Relaxed structures from a DFT study of F on O's site in amorphous InGaZnO4 of low density (5.24 g/cm³)

They can include metastable forms and reference structures, such as a clean host or a free molecule. Learned potentials proposed many of the starting structures, and made any amorphous part.

A periodic cell (FGa24In24O95Zn24, charge +1), relaxed in r2SCAN:
168
Lattice="13.4954 0 0 0 13.4954 0 0 0 13.4954" pbc="T T T"
O 9.943 9.559 0.026
O 9.747 1.574 0.139
Zn 11.72 1.72 0.08
O 4.674 11.098 0.145
In 8.911 13.18 0.243
O 4.522 0.92 0.332
Ga 6.007 7.725 0.335
O 1.962 12.59 0.389
O 12.763 10.362 0.547
O 12.999 0.257 0.642
Ga 0.727 5.893 0.706
O 2.513 6.272 0.744
Zn 8.494 2.804 0.841
O 6.057 5.923 0.787
O 1.996 9.548 0.755
O 0.621 4.061 0.964
O 10.628 12.309 1.006
Ga 11.04 10.544 1.053
In 5.795 12.527 1.133
Zn 2.167 2.879 1.175
Zn 8.895 8.337 1.191
Zn 3.022 11.101 1.192
Zn 0.301 9.062 1.475
O 3.788 3.664 1.646
O 4.646 8.019 1.578
In 4.217 5.671 1.847
O 13.381 7.079 1.831
O 7.82 12.417 1.817
Zn 1.078 0.041 1.885
O 11.818 2.092 2.089
O 10.242 7.534 2.295
Zn 13.106 3.465 2.44
In 11.65 13.484 2.364
In 4.486 1.904 2.497
Zn 11.61 6.333 2.618
O 2.123 1.475 2.657
O 8.782 3.183 2.67
O 8.46 9.363 2.937
O 11.176 10.273 2.929
O 6.067 10.843 2.89
O 5.082 13.488 2.884
O 11.482 4.48 2.98
Zn 4.928 9.269 2.997
O 5.999 3.19 3.144
Ga 7.9 11.089 3.091
O 3.427 10.806 3.213
O 13.309 12.531 3.177
Ga 10.458 2.7 3.266
O 0.341 9.505 3.446
O 10.132 0.785 3.524
Ga 10.113 8.862 3.554
Zn 0.517 7.446 3.815
Ga 12.722 10.902 3.813
O 4.252 5.789 3.865
Ga 7.557 2.844 4.008
Zn 2.169 9.74 4.122
O 0.338 3.486 4.264
In 4.896 11.974 4.263
O 2.222 7.855 4.411
O 12.502 6.535 4.53
O 8.898 11.801 4.477
In 1.831 2.194 4.619
Ga 8.91 0.133 4.714
O 3.881 2.534 4.774
In 5.141 4.246 4.839
O 5.114 8.611 4.881
O 7.598 1.327 5.029
In 12.114 4.416 5.034
O 10.486 3.097 5.094
O 10.425 8.437 5.287
O 7.153 4.018 5.449
In 3.791 7.09 5.455
O 12.184 11.13 5.557
O 6.338 11.111 5.658
F 1.811 10.823 5.92
Zn 10.341 11.619 5.868
Ga 6.298 9.32 6.039
O 4.33 12.911 6.084
O 2.084 0.999 6.32
Zn 4.236 1.361 6.273
In 11.962 7.309 6.395
O 9.843 13.492 6.372
O 4.652 5.472 6.541
Zn 10.45 1.875 6.613
O 7.658 8.265 6.707
Ga 9.388 8.796 6.756
O 12.065 5.255 6.948
O 0.04 8.559 6.913
Zn 2.583 12.492 6.943
O 12.263 2.25 7.123
In 13.448 10.688 7.143
In 7.273 3.053 7.233
O 3.082 7.849 7.325
O 9.636 10.515 7.324
In 5.721 11.871 7.488
O 5.403 2.103 7.615
In 0.564 1.308 7.707
O 1.035 3.454 7.807
Ga 12.741 3.874 7.928
O 10.568 7.87 7.859
O 5.796 9.653 7.911
O 0.857 12.533 7.878
Zn 8.763 0.012 8.03
O 8.897 2.078 8.025
Ga 1.367 7.878 7.979
Ga 5.077 5.482 8.305
O 3.781 11.553 8.374
O 6.936 13.109 8.522
O 6.786 4.723 8.585
Zn 6.962 8.095 8.618
In 3.91 9.246 8.681
Ga 10.503 10.806 8.94
O 12.333 10.909 8.869
Zn 1.897 4.662 8.97
O 0.878 6.401 8.964
O 1.739 9.382 9.036
O 5.258 7.197 9.188
O 9.943 12.515 9.242
O 3.807 4.641 9.313
In 5.634 1.161 9.434
O 13.381 1.021 9.637
O 8.424 7.176 9.553
O 12.204 3.797 9.678
Ga 10.188 7.806 9.657
In 0.121 12.414 9.924
Ga 7.841 5.441 9.966
Zn 8.894 2.387 10.066
O 9.912 9.549 10.22
Ga 3.655 12.032 10.181
O 9.211 4.301 10.296
Zn 10.92 5.007 10.353
Ga 12.175 2.098 10.483
O 11.511 6.807 10.488
O 10.472 1.417 10.647
O 7.203 1.673 10.665
O 3.652 10.191 10.746
O 5.157 12.971 10.654
O 2.289 13.095 10.727
O 1.755 4.134 10.926
In 0.16 6.693 10.878
Ga 1.786 9.642 10.884
Ga 10.446 13.079 10.914
O 4.345 2.114 11.045
Ga 3.585 3.807 11.005
Zn 5.118 6.607 11.046
O 6.868 10.481 11.177
Zn 7.031 12.427 11.165
O 0.689 10.96 11.345
O 6.913 5.817 11.488
O 12.147 12.707 11.464
O 1.63 7.999 11.668
O 9.089 12.19 11.843
In 8.684 9.968 11.969
O 4.491 4.968 12.098
Zn 5.238 10.1 12.104
O 12.547 2.729 12.173
O 4.844 8.078 12.337
In 5.968 1.633 12.424
Ga 0.654 3.621 12.363
In 2.894 0.541 12.504
O 0.013 5.526 12.519
Ga 6.203 4.797 12.846
O 1.854 2.261 12.899
In 13.469 12.014 13.037
O 6.923 13.355 12.964
O 6.94 3.222 13.342
In 3.024 8.067 13.401
O 7.528 8.544 13.41

A periodic cell (FGa24In24O95Zn24, charge +1), relaxed in HSE06:
168
Lattice="13.4954 0 0 0 13.4954 0 0 0 13.4954" pbc="T T T"
O 9.944 9.549 0.031
Zn 11.727 1.733 0.078
O 4.679 11.128 0.145
O 9.75 1.568 0.155
O 4.524 0.927 0.307
Ga 6.006 7.712 0.339
In 8.919 13.183 0.262
O 1.937 12.572 0.413
O 12.753 10.364 0.525
O 12.979 0.24 0.64
Ga 0.746 5.881 0.696
Zn 8.498 2.821 0.83
O 6.034 5.909 0.781
O 2.528 6.268 0.756
O 2.015 9.532 0.762
O 0.626 4.059 0.963
O 10.609 12.291 1.049
Ga 11.037 10.534 1.059
In 5.801 12.541 1.129
Zn 2.168 2.871 1.185
Zn 8.896 8.317 1.189
Zn 3.031 11.09 1.199
Zn 0.305 9.076 1.461
O 4.659 8.016 1.584
O 3.783 3.657 1.669
O 13.392 7.072 1.81
O 7.813 12.408 1.808
Zn 1.058 0.029 1.903
In 4.221 5.657 1.858
O 11.825 2.093 2.09
O 10.215 7.496 2.312
Zn 13.118 3.46 2.448
In 11.643 13.491 2.359
In 4.49 1.91 2.507
Zn 11.623 6.335 2.599
O 2.105 1.471 2.676
O 8.787 3.186 2.668
O 8.464 9.363 2.929
O 11.186 10.222 2.922
O 6.069 10.849 2.897
O 5.054 13.488 2.861
O 11.498 4.483 2.973
Zn 4.945 9.263 3.012
Ga 7.899 11.084 3.083
O 5.992 3.193 3.15
O 3.435 10.794 3.231
O 13.276 12.522 3.179
Ga 10.464 2.707 3.26
O 0.348 9.511 3.433
O 10.147 0.793 3.523
Ga 10.099 8.835 3.556
Zn 0.521 7.449 3.793
Ga 12.71 10.888 3.808
O 4.245 5.783 3.868
Ga 7.554 2.841 3.997
Zn 2.166 9.735 4.138
In 4.891 11.983 4.246
O 0.349 3.488 4.276
O 2.212 7.85 4.44
O 12.507 6.547 4.531
O 8.898 11.801 4.462
In 1.839 2.2 4.626
Ga 8.914 0.131 4.689
O 3.878 2.548 4.785
In 5.143 4.252 4.838
O 5.123 8.582 4.889
O 7.585 1.299 4.96
In 12.127 4.433 5.014
O 10.517 3.107 5.082
O 10.411 8.414 5.289
O 7.144 3.996 5.45
In 3.786 7.087 5.459
O 12.173 11.116 5.549
O 6.299 11.102 5.649
F 1.784 10.825 5.926
Zn 10.328 11.621 5.867
Ga 6.282 9.319 6.046
O 4.309 12.92 6.058
O 2.062 1.015 6.327
Zn 4.253 1.371 6.278
O 9.836 0.003 6.353
In 11.963 7.308 6.394
O 4.668 5.487 6.531
Zn 10.45 1.881 6.595
O 7.653 8.289 6.722
Ga 9.391 8.78 6.762
O 12.08 5.255 6.926
Zn 2.56 12.506 6.93
O 0.016 8.564 6.956
O 12.257 2.235 7.143
In 13.416 10.696 7.142
In 7.265 3.092 7.254
O 3.069 7.858 7.331
O 9.656 10.496 7.323
In 5.688 11.878 7.458
O 5.414 2.126 7.622
In 0.558 1.321 7.716
O 1.013 3.459 7.823
Ga 12.72 3.868 7.92
O 10.567 7.848 7.86
O 5.765 9.663 7.904
O 0.835 12.531 7.879
Zn 8.755 0.024 8.008
O 8.885 2.099 8.008
Ga 1.361 7.883 7.999
Ga 5.072 5.494 8.299
O 3.768 11.575 8.368
O 6.91 13.141 8.409
O 6.786 4.743 8.591
Zn 6.95 8.088 8.612
In 3.885 9.28 8.659
Ga 10.488 10.812 8.947
O 12.314 10.928 8.865
Zn 1.87 4.665 8.998
O 0.876 6.425 9.012
O 1.748 9.377 9.057
O 5.265 7.192 9.185
O 3.796 4.653 9.286
O 9.9 12.507 9.256
In 5.68 1.153 9.415
O 13.389 1.015 9.639
O 8.43 7.18 9.552
O 12.176 3.787 9.664
Ga 10.188 7.808 9.659
In 0.104 12.414 9.915
Ga 7.845 5.455 9.974
Zn 8.909 2.393 10.061
O 9.914 9.548 10.225
Ga 3.68 12.051 10.18
O 9.208 4.311 10.307
Zn 10.926 5.003 10.384
Ga 12.183 2.096 10.477
O 11.503 6.817 10.514
O 10.486 1.412 10.643
O 5.206 12.958 10.606
O 7.244 1.607 10.662
O 3.661 10.208 10.736
O 2.332 13.104 10.763
O 1.793 4.059 10.921
In 0.138 6.753 10.903
Ga 1.801 9.667 10.896
Ga 10.437 13.08 10.914
O 4.426 2.136 10.998
Ga 3.627 3.797 10.96
Zn 5.13 6.619 11.048
O 6.89 10.49 11.226
Zn 7.045 12.435 11.217
O 0.705 10.993 11.337
O 6.923 5.827 11.495
O 12.138 12.694 11.451
O 1.604 8.039 11.697
O 9.106 12.192 11.875
In 8.699 9.966 11.98
O 4.506 4.963 12.065
Zn 5.237 10.101 12.112
O 12.563 2.732 12.162
In 5.975 1.633 12.404
Ga 0.684 3.597 12.353
O 4.834 8.08 12.351
O 0.072 5.52 12.495
In 2.875 0.507 12.554
Ga 6.201 4.796 12.834
O 1.841 2.222 12.926
In 13.453 12.016 13.03
O 6.934 13.382 12.991
O 6.944 3.222 13.313
In 3.03 8.054 13.418
O 7.53 8.511 13.407

A periodic cell (FGa24In24O95Zn24, charge -1), relaxed in r2SCAN:
168
Lattice="13.4954 0 0 0 13.4954 0 0 0 13.4954" pbc="T T T"
Zn 11.788 1.686 0.117
O 9.942 9.591 0.065
O 9.813 1.589 0.194
Ga 5.994 7.775 0.246
O 4.709 11.066 0.169
O 4.473 1.064 0.391
In 8.963 13.202 0.357
O 1.988 12.543 0.481
O 12.791 10.352 0.569
O 13.058 0.225 0.681
Ga 0.739 5.93 0.705
O 6.038 5.96 0.708
O 2.523 6.313 0.675
O 2 9.524 0.732
Zn 8.451 2.782 0.773
O 0.586 4.112 0.982
Ga 11.073 10.536 1.091
O 10.688 12.304 1.059
Zn 2.159 2.964 1.238
Zn 8.903 8.333 1.196
Zn 3.071 11.039 1.221
In 5.871 12.446 1.173
O 4.649 8.048 1.514
Zn 0.331 9.055 1.51
In 4.222 5.764 1.825
O 13.382 7.077 1.85
O 3.684 3.768 1.921
O 7.889 12.33 1.887
Zn 1.109 13.479 1.967
O 11.88 2.053 2.146
O 10.264 7.509 2.288
In 11.715 13.449 2.418
In 4.463 1.871 2.473
Zn 13.113 3.482 2.467
O 8.787 3.098 2.623
Zn 11.63 6.306 2.629
O 2.11 1.475 2.673
O 6.088 10.78 2.903
O 5.065 13.432 2.851
O 11.457 4.451 2.99
Zn 4.929 9.209 3.014
O 8.47 9.294 2.97
O 11.211 10.234 2.966
O 6.033 3.092 3.078
Ga 10.457 2.647 3.249
O 3.436 10.732 3.212
Ga 7.915 11.016 3.165
O 13.345 12.476 3.247
O 10.15 0.727 3.534
O 0.354 9.449 3.478
Ga 10.135 8.822 3.568
O 4.551 5.918 3.82
Zn 0.53 7.404 3.868
Ga 12.752 10.848 3.897
Ga 7.573 2.751 3.97
Zn 2.187 9.674 4.157
O 0.351 3.514 4.288
O 2.295 7.757 4.313
In 4.889 11.926 4.251
O 12.5 6.489 4.537
O 8.965 11.722 4.514
In 1.857 2.223 4.628
Ga 8.943 0.055 4.735
In 5.185 4.221 4.741
O 3.909 2.523 4.762
O 5.079 8.685 4.944
O 7.623 1.25 5.019
O 10.459 3.041 5.081
In 12.081 4.366 5.051
O 10.426 8.413 5.307
O 7.183 3.938 5.391
In 3.853 7.054 5.453
O 12.215 11.071 5.635
O 6.377 11.174 5.66
F 1.692 10.791 5.833
Zn 10.389 11.578 5.934
O 4.284 12.908 5.983
Ga 6.324 9.385 6.075
O 2.062 1.044 6.331
Zn 4.277 1.345 6.265
In 11.938 7.28 6.403
O 9.849 13.442 6.408
O 4.644 5.367 6.481
Zn 10.432 1.835 6.631
O 7.668 8.25 6.648
O 0.047 8.486 6.842
Ga 9.381 8.791 6.78
O 11.977 5.229 6.955
O 12.244 2.263 7.09
Zn 2.646 12.634 7.067
In 7.293 2.941 7.173
In 0.012 10.623 7.24
O 3.041 7.807 7.281
O 9.614 10.506 7.372
In 5.633 11.902 7.502
O 5.446 2.064 7.587
In 0.543 1.321 7.709
O 0.981 3.47 7.807
In 3.575 9.8 7.846
Ga 12.691 3.872 7.945
O 10.591 7.903 7.888
O 5.818 9.66 7.923
O 0.894 12.533 7.932
O 8.916 2.014 8.025
Ga 1.35 7.829 7.969
Zn 8.73 13.445 8.067
Ga 5.118 5.324 8.242
O 6.82 4.549 8.55
Zn 6.889 8.093 8.572
O 4.019 12.983 8.625
O 6.932 13.024 8.583
O 1.528 9.478 8.88
O 12.296 10.958 8.885
Zn 1.867 4.669 8.96
O 0.823 6.385 8.965
Ga 10.477 10.804 8.989
O 5.446 6.929 9.117
O 3.772 4.565 9.223
O 9.92 12.508 9.321
In 5.491 1.023 9.405
O 8.421 7.143 9.479
O 13.296 1.041 9.611
O 12.156 3.809 9.693
Ga 10.147 7.807 9.675
Ga 7.797 5.423 9.893
In 0.086 12.451 9.959
Zn 8.812 2.333 10.069
O 9.157 4.256 10.28
O 9.889 9.545 10.271
Ga 3.62 12.329 10.325
Zn 10.845 5.01 10.35
Ga 12.137 2.121 10.513
O 11.473 6.8 10.509
O 3.582 10.475 10.632
O 7.214 1.378 10.651
O 10.44 1.441 10.689
Ga 1.839 9.738 10.713
Ga 3.594 3.838 10.949
O 1.752 4.132 10.909
In 0.133 6.772 10.873
O 2.126 13.191 10.939
O 4.392 2.191 10.988
Zn 5.15 6.658 10.974
Ga 10.449 13.107 10.975
O 5.102 13.098 11.13
O 6.887 10.672 11.246
Zn 7.115 12.633 11.195
O 0.632 10.923 11.312
O 6.948 5.829 11.459
O 1.685 8.075 11.513
O 12.156 12.764 11.53
O 9.124 12.242 11.947
O 4.483 5.022 12.036
In 8.658 10.034 12.017
Zn 5.157 10.268 11.952
O 12.57 2.734 12.198
O 4.853 8.16 12.239
In 5.906 1.577 12.388
Ga 0.667 3.658 12.359
O 0.046 5.578 12.505
In 2.848 0.57 12.667
Ga 6.196 4.812 12.781
O 1.877 2.352 12.965
In 0.035 11.986 13.041
O 6.928 3.218 13.239
O 6.986 13.467 13.162
In 3.016 8.098 13.272
O 7.561 8.537 13.384

A periodic cell (FGa24In24O95Zn24, charge -1), relaxed in HSE06:
168
Lattice="13.4954 0 0 0 13.4954 0 0 0 13.4954" pbc="T T T"
Zn 11.784 1.704 0.108
O 9.941 9.584 0.069
O 9.805 1.582 0.198
Ga 5.999 7.756 0.25
O 4.716 11.089 0.185
O 4.456 1.084 0.362
In 8.97 13.2 0.357
O 12.777 10.354 0.548
O 1.956 12.531 0.503
O 13.038 0.223 0.676
Ga 0.758 5.92 0.699
O 6.024 5.939 0.699
O 2.538 6.315 0.689
O 2.022 9.509 0.75
Zn 8.446 2.789 0.766
O 0.587 4.117 0.996
Ga 11.067 10.531 1.096
O 10.677 12.295 1.081
Zn 2.153 2.965 1.245
Zn 8.906 8.316 1.195
Zn 3.075 11.038 1.228
In 5.895 12.435 1.182
O 4.674 8.036 1.526
Zn 0.331 9.072 1.493
In 4.231 5.746 1.825
O 13.391 7.076 1.826
O 3.705 3.752 1.88
O 7.903 12.29 1.858
Zn 1.084 13.48 1.983
O 11.867 2.06 2.138
O 10.247 7.482 2.3
In 4.472 1.872 2.444
In 11.701 13.464 2.407
Zn 13.111 3.475 2.476
O 8.78 3.098 2.624
Zn 11.645 6.309 2.613
O 2.103 1.477 2.685
O 5.056 13.434 2.824
O 6.095 10.793 2.914
O 11.462 4.457 2.988
Zn 4.945 9.211 3.024
O 8.473 9.285 2.969
O 11.212 10.2 2.961
O 6.015 3.089 3.092
Ga 10.452 2.656 3.248
O 3.451 10.734 3.228
Ga 7.921 11.004 3.159
O 13.306 12.479 3.244
O 10.159 0.735 3.535
O 0.354 9.466 3.461
Ga 10.128 8.797 3.57
O 4.493 5.883 3.82
Zn 0.534 7.417 3.838
Ga 12.736 10.846 3.893
Ga 7.561 2.74 3.963
Zn 2.181 9.686 4.163
In 4.891 11.944 4.243
O 0.349 3.498 4.299
O 2.286 7.77 4.332
O 12.513 6.5 4.538
O 8.961 11.721 4.503
In 1.863 2.222 4.633
Ga 8.944 0.051 4.716
In 5.182 4.223 4.747
O 3.896 2.546 4.782
O 5.101 8.646 4.942
O 7.605 1.217 4.956
In 12.091 4.383 5.032
O 10.485 3.051 5.074
O 10.423 8.391 5.309
O 7.171 3.914 5.394
In 3.843 7.052 5.446
O 12.204 11.068 5.628
O 6.341 11.161 5.654
F 1.65 10.792 5.825
Zn 10.374 11.579 5.936
O 4.279 12.928 5.966
Ga 6.314 9.378 6.081
O 2.027 1.049 6.33
Zn 4.309 1.358 6.261
In 11.946 7.278 6.4
O 9.836 13.446 6.392
O 4.669 5.395 6.472
Zn 10.426 1.838 6.617
O 7.671 8.261 6.654
Ga 9.389 8.767 6.785
O 11.997 5.227 6.931
O 0.018 8.497 6.904
O 12.232 2.241 7.118
Zn 2.643 12.658 7.075
In 7.287 2.988 7.202
In 13.483 10.639 7.237
O 3.018 7.813 7.267
O 9.645 10.477 7.374
In 5.601 11.892 7.484
O 5.467 2.075 7.595
In 0.534 1.329 7.713
O 0.96 3.473 7.816
In 3.557 9.805 7.801
Ga 12.671 3.862 7.934
O 10.586 7.863 7.887
O 5.809 9.661 7.917
O 0.881 12.53 7.936
O 8.901 2.03 8.012
Ga 1.348 7.844 7.999
Zn 8.719 13.453 8.053
Ga 5.115 5.353 8.238
O 6.912 13.027 8.509
O 6.821 4.585 8.551
Zn 6.886 8.1 8.573
O 4.021 12.986 8.627
O 1.558 9.478 8.907
O 12.292 10.97 8.886
Zn 1.845 4.669 8.977
O 0.834 6.411 9.014
Ga 10.476 10.805 8.994
O 5.447 6.94 9.127
O 3.763 4.586 9.193
O 9.897 12.499 9.323
In 5.53 1.004 9.388
O 8.427 7.152 9.494
O 13.311 1.039 9.614
O 12.134 3.801 9.678
Ga 10.154 7.806 9.677
Ga 7.803 5.438 9.905
In 0.087 12.455 9.955
Zn 8.825 2.335 10.07
O 9.155 4.267 10.289
O 9.899 9.542 10.276
Ga 3.639 12.351 10.337
Zn 10.854 5.006 10.378
Ga 12.145 2.119 10.502
O 11.475 6.809 10.534
O 7.245 1.338 10.646
O 10.455 1.434 10.68
Ga 1.855 9.762 10.731
O 3.584 10.508 10.681
O 4.473 2.218 10.93
Ga 3.63 3.831 10.902
O 1.785 4.067 10.899
In 0.124 6.818 10.899
Zn 5.157 6.664 10.983
Ga 10.446 13.104 10.966
O 2.156 13.21 10.963
O 5.138 13.104 11.111
Zn 7.131 12.633 11.236
O 6.908 10.671 11.289
O 0.647 10.958 11.314
O 6.952 5.828 11.468
O 12.152 12.756 11.513
O 1.66 8.111 11.551
O 4.491 5.014 12.007
In 8.673 10.024 12.025
Zn 5.162 10.276 11.969
O 9.14 12.24 11.962
O 12.573 2.746 12.182
Ga 0.687 3.64 12.341
O 4.846 8.157 12.26
In 5.901 1.561 12.365
O 0.101 5.57 12.487
In 2.81 0.548 12.715
Ga 6.189 4.798 12.769
O 1.842 2.32 12.99
In 0.008 11.993 13.038
O 6.92 3.205 13.218
O 6.988 13.486 13.19
In 3.024 8.091 13.29
O 7.567 8.506 13.379
